Relaxed point defects in CSi (P3m1)

Each is one defect in a periodic cell, named by the atoms that it adds and removes. Nearby atoms may have rearranged, and its site needn't be the most stable one. Unless it was free, the lattice is the bulk crystal's, which may come from another functional.

One Si vacancy (C243Si242, net moment 0.5 μB), relaxed in r2SCAN:
485
Lattice="-9.2336 0 0 4.6168 -7.9966 0 0 0 68.3126" pbc="T T T"
C -3.076 -5.33 0.013
C 0 -5.333 0.015
C 3.076 -5.33 0.013
C -7.693 -2.664 0.015
C -4.617 -2.666 0.011
C -1.541 -2.664 0.015
C -6.156 0 0.011
C -3.077 0 0.011
C 0 -0.002 0.013
Si -4.617 -6.22 0.607
Si 0 -3.554 0.646
Si -4.617 -0.889 0.647
Si -1.541 -6.222 0.652
Si 1.541 -6.222 0.652
Si -6.153 -3.555 0.652
Si -3.081 -3.555 0.652
Si -7.694 -0.885 0.652
Si -1.54 -0.885 0.652
Si -1.564 -6.209 3.026
Si 1.564 -6.209 3.026
Si -6.152 -3.581 3.026
Si -3.081 -3.581 3.026
Si 0 -3.554 3.022
Si -7.716 -0.872 3.026
Si -4.617 -0.889 3.026
Si -1.517 -0.872 3.026
C 0 -7.107 3.693
C -1.534 -4.44 3.689
C 1.534 -4.44 3.689
C -6.157 -1.778 3.693
C -3.077 -1.778 3.693
C 0 -1.783 3.689
C -2.909 -7.206 3.786
C 2.909 -7.206 3.786
C -4.617 -4.247 3.786
C -3.087 -7.103 5.276
C 0 -7.102 5.292
C 3.087 -7.103 5.276
C -4.617 -4.453 5.276
C -1.535 -4.44 5.307
C 1.535 -4.44 5.307
C -6.161 -1.78 5.292
C -3.073 -1.78 5.292
C 0 -1.781 5.307
Si -3.073 -5.328 5.94
Si 3.073 -5.328 5.94
Si 0 -0.005 5.94
Si 0 -5.327 5.955
Si -4.617 -2.654 5.961
Si -1.536 -2.667 5.955
Si 1.536 -2.667 5.955
Si -6.146 -0.006 5.961
Si -3.088 -0.006 5.961
C -3.078 -5.331 7.836
C 0 -5.332 7.846
C 3.078 -5.331 7.836
C -7.693 -2.665 7.846
C -4.617 -2.66 7.848
C -1.54 -2.665 7.846
C -6.151 -0.003 7.848
C -3.083 -0.003 7.848
C 0 0 7.836
Si -3.079 -7.107 8.469
Si 0 -7.108 8.48
Si 3.079 -7.107 8.469
Si -4.617 -4.444 8.469
Si -1.54 -4.443 8.473
Si 1.54 -4.443 8.473
Si -6.156 -1.777 8.48
Si -3.078 -1.777 8.48
Si 0 -1.776 8.473
C -3.078 -7.108 10.365
C 0 -7.107 10.372
C 3.078 -7.108 10.365
C -4.617 -4.443 10.365
C -1.539 -4.443 10.368
C 1.539 -4.443 10.368
C -6.157 -1.778 10.372
C -3.077 -1.778 10.372
C 0 -1.777 10.368
Si -3.078 -5.331 10.991
Si 0 -5.33 10.994
Si 3.078 -5.331 10.991
Si -4.617 -2.666 10.994
Si -1.538 -2.666 10.994
Si 1.538 -2.666 10.994
Si -6.156 0 10.994
Si -3.077 0 10.994
Si 0 0 10.991
C -3.078 -5.331 12.881
C 0 -5.33 12.883
C 3.078 -5.331 12.881
C -4.617 -2.666 12.882
C -1.538 -2.666 12.883
C 1.538 -2.666 12.883
C -6.156 0 12.882
C -3.077 0 12.882
C 0 0 12.881
Si -4.617 -6.22 13.512
Si -1.539 -6.219 13.513
Si 1.539 -6.219 13.513
Si -6.156 -3.554 13.513
Si -3.078 -3.554 13.513
Si 0 -3.554 13.514
Si -7.695 -0.889 13.513
Si -4.617 -0.889 13.513
Si -1.539 -0.889 13.513
C -4.617 -6.22 15.408
C -1.539 -6.219 15.408
C 1.539 -6.219 15.408
C -6.156 -3.554 15.408
C -3.078 -3.554 15.408
C 0 -3.554 15.409
C -7.695 -0.888 15.408
C -4.617 -0.889 15.408
C -1.539 -0.888 15.408
Si -3.078 -5.331 16.032
Si 0 -5.331 16.032
Si 3.078 -5.331 16.032
Si -4.617 -2.666 16.032
Si -1.539 -2.666 16.032
Si 1.539 -2.666 16.032
Si -6.156 0 16.032
Si -3.078 0 16.032
Si 0 0 16.032
C -3.078 -5.331 17.921
C 0 -5.331 17.921
C 3.078 -5.331 17.921
C -4.617 -2.666 17.921
C -1.539 -2.665 17.921
C 1.539 -2.665 17.921
C -6.156 0 17.921
C -3.078 0 17.921
C 0 0 17.921
Si -3.078 -7.108 18.552
Si 0 -7.108 18.552
Si 3.078 -7.108 18.552
Si -4.617 -4.443 18.552
Si -1.539 -4.443 18.552
Si 1.539 -4.443 18.552
Si -6.156 -1.777 18.552
Si -3.078 -1.777 18.552
Si 0 -1.777 18.552
C -3.078 -7.108 20.447
C 0 -7.108 20.447
C 3.078 -7.108 20.447
C -4.617 -4.443 20.447
C -1.539 -4.443 20.447
C 1.539 -4.443 20.447
C -6.156 -1.777 20.447
C -3.078 -1.777 20.447
C 0 -1.777 20.447
Si -3.078 -5.331 21.071
Si 0 -5.331 21.071
Si 3.078 -5.331 21.071
Si -4.617 -2.666 21.071
Si -1.539 -2.666 21.071
Si 1.539 -2.666 21.071
Si -6.156 0 21.071
Si -3.078 0 21.071
Si 0 0 21.071
C -3.078 -5.331 22.96
C 0 -5.331 22.96
C 3.078 -5.331 22.96
C -4.617 -2.666 22.96
C -1.539 -2.666 22.96
C 1.539 -2.666 22.96
C -6.156 0 22.96
C -3.078 0 22.96
C 0 0 22.96
Si -4.617 -6.22 23.591
Si -1.539 -6.22 23.591
Si 1.539 -6.22 23.591
Si -6.156 -3.554 23.591
Si -3.078 -3.554 23.591
Si 0 -3.554 23.591
Si -7.695 -0.889 23.591
Si -4.617 -0.889 23.591
Si -1.539 -0.889 23.591
C -4.617 -6.22 25.486
C -1.539 -6.22 25.486
C 1.539 -6.22 25.486
C -6.156 -3.554 25.486
C -3.078 -3.554 25.486
C 0 -3.554 25.486
C -7.695 -0.889 25.486
C -4.617 -0.889 25.486
C -1.539 -0.889 25.486
Si -3.078 -5.331 26.11
Si 0 -5.331 26.11
Si 3.078 -5.331 26.11
Si -4.617 -2.666 26.11
Si -1.539 -2.666 26.11
Si 1.539 -2.666 26.11
Si -6.156 0 26.11
Si -3.078 0 26.11
Si 0 0 26.11
C -3.078 -5.331 27.999
C 0 -5.331 27.999
C 3.078 -5.331 27.999
C -4.617 -2.666 27.999
C -1.539 -2.666 27.999
C 1.539 -2.666 27.999
C -6.156 0 27.999
C -3.078 0 27.999
C 0 0 27.999
Si -3.078 -7.108 28.63
Si 0 -7.108 28.63
Si 3.078 -7.108 28.63
Si -4.617 -4.443 28.63
Si -1.539 -4.443 28.63
Si 1.539 -4.443 28.63
Si -6.156 -1.777 28.63
Si -3.078 -1.777 28.63
Si 0 -1.777 28.63
C -3.078 -7.108 30.525
C 0 -7.108 30.525
C 3.078 -7.108 30.525
C -4.617 -4.443 30.525
C -1.539 -4.443 30.525
C 1.539 -4.443 30.525
C -6.156 -1.777 30.525
C -3.078 -1.777 30.525
C 0 -1.777 30.525
Si -3.078 -5.331 31.149
Si 0 -5.331 31.149
Si 3.078 -5.331 31.149
Si -4.617 -2.666 31.149
Si -1.539 -2.666 31.149
Si 1.539 -2.666 31.149
Si -6.156 0 31.149
Si -3.078 0 31.149
Si 0 0 31.149
C -3.078 -5.331 33.038
C 0 -5.331 33.038
C 3.078 -5.331 33.038
C -4.617 -2.666 33.038
C -1.539 -2.666 33.038
C 1.539 -2.666 33.038
C -6.156 0 33.038
C -3.078 0 33.038
C 0 0 33.038
Si -4.617 -6.22 33.669
Si -1.539 -6.22 33.669
Si 1.539 -6.22 33.669
Si -6.156 -3.554 33.669
Si -3.078 -3.554 33.669
Si 0 -3.554 33.669
Si -7.695 -0.889 33.669
Si -4.617 -0.889 33.669
Si -1.539 -0.889 33.669
C -4.617 -6.22 35.564
C -1.539 -6.22 35.564
C 1.539 -6.22 35.564
C -6.156 -3.554 35.564
C -3.078 -3.554 35.564
C 0 -3.554 35.564
C -7.695 -0.889 35.564
C -4.617 -0.889 35.564
C -1.539 -0.889 35.564
Si -3.078 -5.331 36.187
Si 0 -5.331 36.187
Si 3.078 -5.331 36.187
Si -4.617 -2.666 36.187
Si -1.539 -2.666 36.187
Si 1.539 -2.666 36.187
Si -6.156 0 36.187
Si -3.078 0 36.187
Si 0 0 36.187
C -3.078 -5.331 38.076
C 0 -5.331 38.076
C 3.078 -5.331 38.076
C -4.617 -2.666 38.077
C -1.539 -2.666 38.076
C 1.539 -2.666 38.076
C -6.156 0 38.077
C -3.078 0 38.077
C 0 0 38.076
Si -3.078 -7.108 38.708
Si 0 -7.108 38.708
Si 3.078 -7.108 38.708
Si -4.617 -4.443 38.708
Si -1.539 -4.443 38.708
Si 1.539 -4.443 38.708
Si -6.156 -1.777 38.708
Si -3.078 -1.777 38.708
Si 0 -1.777 38.708
C -3.078 -7.108 40.603
C 0 -7.108 40.603
C 3.078 -7.108 40.603
C -4.617 -4.443 40.603
C -1.539 -4.443 40.603
C 1.539 -4.443 40.603
C -6.156 -1.777 40.603
C -3.078 -1.777 40.603
C 0 -1.777 40.603
Si -3.078 -5.331 41.226
Si 0 -5.331 41.226
Si 3.078 -5.331 41.226
Si -4.617 -2.666 41.226
Si -1.539 -2.666 41.226
Si 1.539 -2.666 41.226
Si -6.156 0 41.226
Si -3.078 0 41.226
Si 0 0 41.226
C -3.078 -5.331 43.115
C 0 -5.331 43.115
C 3.078 -5.331 43.115
C -4.617 -2.666 43.115
C -1.539 -2.666 43.115
C 1.539 -2.666 43.115
C -6.156 0 43.115
C -3.078 0 43.115
C 0 0 43.115
Si -4.617 -6.22 43.746
Si -1.539 -6.22 43.746
Si 1.539 -6.22 43.746
Si -6.156 -3.554 43.746
Si -3.078 -3.554 43.746
Si 0 -3.554 43.746
Si -7.695 -0.889 43.746
Si -4.617 -0.889 43.746
Si -1.539 -0.889 43.746
C -4.617 -6.22 45.642
C -1.539 -6.22 45.642
C 1.539 -6.22 45.642
C -6.156 -3.554 45.642
C -3.078 -3.554 45.642
C 0 -3.554 45.642
C -7.695 -0.889 45.642
C -4.617 -0.889 45.642
C -1.539 -0.889 45.642
Si -3.078 -5.331 46.265
Si 0 -5.331 46.265
Si 3.078 -5.331 46.265
Si -4.617 -2.666 46.265
Si -1.539 -2.666 46.265
Si 1.539 -2.666 46.265
Si -6.156 0 46.265
Si -3.078 0 46.265
Si 0 0 46.265
C -3.078 -5.331 48.154
C 0 -5.331 48.154
C 3.078 -5.331 48.154
C -4.617 -2.666 48.154
C -1.539 -2.666 48.154
C 1.539 -2.666 48.154
C -6.156 0 48.154
C -3.078 0 48.154
C 0 0 48.154
Si -3.078 -7.108 48.785
Si 0 -7.108 48.785
Si 3.078 -7.108 48.785
Si -4.617 -4.443 48.785
Si -1.539 -4.443 48.785
Si 1.539 -4.443 48.785
Si -6.156 -1.777 48.785
Si -3.078 -1.777 48.785
Si 0 -1.777 48.785
C -3.078 -7.108 50.68
C 0 -7.108 50.68
C 3.078 -7.108 50.68
C -4.617 -4.443 50.68
C -1.539 -4.443 50.68
C 1.539 -4.443 50.68
C -6.156 -1.777 50.68
C -3.078 -1.777 50.68
C 0 -1.777 50.68
Si -3.078 -5.331 51.304
Si 0 -5.331 51.304
Si 3.078 -5.331 51.304
Si -4.617 -2.666 51.304
Si -1.539 -2.666 51.304
Si 1.539 -2.666 51.304
Si -6.156 0 51.304
Si -3.078 0 51.304
Si 0 0 51.304
C -3.078 -5.331 53.193
C 0 -5.331 53.193
C 3.078 -5.331 53.193
C -4.617 -2.666 53.193
C -1.539 -2.666 53.193
C 1.539 -2.666 53.193
C -6.156 0 53.193
C -3.078 0 53.193
C 0 0 53.193
Si -4.617 -6.22 53.824
Si -1.539 -6.22 53.824
Si 1.539 -6.22 53.824
Si -6.156 -3.554 53.824
Si -3.078 -3.554 53.824
Si 0 -3.554 53.824
Si -7.695 -0.889 53.824
Si -4.617 -0.889 53.824
Si -1.539 -0.889 53.824
C -4.617 -6.22 55.719
C -1.539 -6.22 55.719
C 1.539 -6.22 55.719
C -6.156 -3.554 55.719
C -3.078 -3.554 55.719
C 0 -3.554 55.719
C -7.695 -0.889 55.719
C -4.617 -0.889 55.719
C -1.539 -0.889 55.719
Si -3.078 -5.331 56.343
Si 0 -5.331 56.343
Si 3.078 -5.331 56.343
Si -4.617 -2.665 56.343
Si -1.539 -2.666 56.343
Si 1.539 -2.666 56.343
Si -6.156 0 56.343
Si -3.078 0 56.343
Si 0 0 56.343
C -3.078 -5.331 58.232
C 0 -5.331 58.232
C 3.078 -5.331 58.232
C -4.617 -2.665 58.232
C -1.539 -2.666 58.232
C 1.539 -2.666 58.232
C -6.156 0 58.232
C -3.078 0 58.232
C 0 0 58.232
Si -3.078 -7.108 58.863
Si 0 -7.108 58.863
Si 3.078 -7.108 58.863
Si -4.617 -4.443 58.863
Si -1.539 -4.442 58.863
Si 1.539 -4.442 58.863
Si -6.156 -1.777 58.863
Si -3.078 -1.777 58.863
Si 0 -1.777 58.863
C -3.078 -7.108 60.758
C 0 -7.108 60.758
C 3.078 -7.108 60.758
C -4.617 -4.443 60.758
C -1.539 -4.442 60.758
C 1.539 -4.442 60.758
C -6.156 -1.777 60.758
C -3.078 -1.777 60.758
C 0 -1.777 60.758
Si -3.078 -5.331 61.382
Si 0 -5.331 61.382
Si 3.078 -5.331 61.382
Si -4.617 -2.666 61.382
Si -1.539 -2.666 61.382
Si 1.539 -2.666 61.382
Si -6.156 0 61.382
Si -3.078 0 61.382
Si 0 0 61.382
C -3.078 -5.331 63.271
C 0 -5.331 63.272
C 3.078 -5.331 63.271
C -4.617 -2.666 63.271
C -1.539 -2.666 63.272
C 1.539 -2.666 63.272
C -6.156 0 63.271
C -3.078 0 63.271
C 0 0 63.271
Si -4.617 -6.22 63.901
Si -1.539 -6.22 63.903
Si 1.539 -6.22 63.903
Si -6.156 -3.554 63.903
Si -3.078 -3.554 63.903
Si 0 -3.554 63.905
Si -7.694 -0.889 63.903
Si -4.617 -0.889 63.903
Si -1.539 -0.889 63.903
C -4.617 -6.22 65.795
C -1.539 -6.22 65.798
C 1.539 -6.22 65.798
C -6.155 -3.553 65.798
C -3.078 -3.553 65.798
C 0 -3.554 65.801
C -7.694 -0.889 65.798
C -4.617 -0.889 65.798
C -1.54 -0.889 65.798
Si -3.077 -5.331 66.423
Si 0 -5.332 66.431
Si 3.077 -5.331 66.423
Si -4.617 -2.665 66.428
Si -1.539 -2.665 66.431
Si 1.539 -2.665 66.431
Si -6.156 0 66.428
Si -3.078 0 66.428
Si 0 -0.001 66.423
